Relaxed surfaces of CeMgRu (C2/m)

Miller indices refer to the conventional cell with roughly a = 10.8 Å, b = 5.1 Å, c = 5.0 Å, beta = 105.2°. A slab's termination, or an adsorbate's site, needn't be the most stable one. Unless it was free, the lattice is the bulk crystal's, which may come from another functional.

A (310) slab with CO added as an adsorbate (1 C, 6 Ce, 6 Mg, 1 O and 6 Ru atoms), relaxed in RPBE with the first 12 atoms held:
20
Lattice="5.0334 0 0 -1.5344 9.3752 0 0 0 25.9595" pbc="T T F"
Mg -0.452 2.809 6.506
Ru 3.479 1.438 8.611
Ce 2.215 4.406 8.551
Ce 1.383 0.943 8.961
Ru 0.101 4.007 8.991
Mg -0.284 6.777 9.521
Mg 3.783 2.598 10.958
Ce 2.186 8.494 11.441
Ru 3.447 5.335 11.487
Ce 1.313 4.945 12.019
Ru 0.052 8.104 11.972
Mg 1.251 1.466 12.501
Mg -0.886 6.41 14.048
Ru 3.462 9.15 14.294
Ce 3.493 3.177 14.488
Ru 0.872 3.357 14.614
C 1.14 5.318 14.908
Ce 1.576 8.253 14.936
O 2.366 5.834 15.081
Mg 0.808 1.325 16.394

A (310) slab with CO added as an adsorbate (1 C, 6 Ce, 6 Mg, 1 O and 6 Ru atoms), relaxed in RPBE with the first 12 atoms held:
20
Lattice="5.0334 0 0 -1.5344 9.3752 0 0 0 25.9595" pbc="T T F"
Mg -0.452 2.809 6.506
Ru 3.479 1.438 8.611
Ce 2.215 4.406 8.551
Ce 1.383 0.943 8.961
Ru 0.101 4.007 8.991
Mg -0.284 6.777 9.521
Mg 3.783 2.598 10.958
Ce 2.186 8.494 11.441
Ru 3.447 5.335 11.487
Ce 1.313 4.945 12.019
Ru 0.052 8.104 11.972
Mg 1.251 1.466 12.501
Mg 3.828 6.462 14.015
Ru 3.437 9.24 14.362
Ce 3.793 3.153 14.491
Ru 1.484 2.945 14.798
C 0.999 4.857 14.824
O 1.767 5.92 14.759
Ce 1.375 8.681 14.853
Mg 0.641 1.173 16.697

A (310) slab with CO added as an adsorbate (1 C, 6 Ce, 6 Mg, 1 O and 6 Ru atoms), relaxed in RPBE with the first 12 atoms held:
20
Lattice="5.0334 0 0 -1.5344 9.3752 0 0 0 25.9595" pbc="T T F"
Mg -0.452 2.809 6.506
Ru 3.479 1.438 8.611
Ce 2.215 4.406 8.551
Ce 1.383 0.943 8.961
Ru 0.101 4.007 8.991
Mg -0.284 6.777 9.521
Mg 3.783 2.598 10.958
Ce 2.186 8.494 11.441
Ru 3.447 5.335 11.487
Ce 1.313 4.945 12.019
Ru 0.052 8.104 11.972
Mg 1.251 1.466 12.501
Mg 3.79 6.714 13.891
Ce 3.751 3.155 14.329
Ru 4.879 0.033 14.413
Ru 1.297 3.144 14.819
Ce 1.253 8.902 14.946
C 1.238 4.869 15.557
O 1.252 5.981 16.01
Mg 0.505 1.42 16.731

A (310) slab (6 Ce, 6 Mg and 6 Ru atoms), relaxed in RPBE with the first 12 atoms held:
18
Lattice="5.0334 0 0 -1.5344 9.3752 0 0 0 25.9595" pbc="T T F"
Mg -0.452 2.809 6.506
Ru 3.479 1.438 8.611
Ce 2.215 4.406 8.551
Ce 1.383 0.943 8.961
Ru 0.101 4.007 8.991
Mg -0.284 6.777 9.521
Mg 3.783 2.598 10.958
Ce 2.186 8.494 11.441
Ru 3.447 5.335 11.487
Ce 1.313 4.945 12.019
Ru 0.052 8.104 11.972
Mg 1.251 1.466 12.501
Mg 3.789 6.728 13.977
Ru 4.909 0.128 14.478
Ce 3.615 3.19 14.46
Ru 1.503 2.734 14.795
Ce 1.273 9.089 14.931
Mg 0.468 1.396 16.934
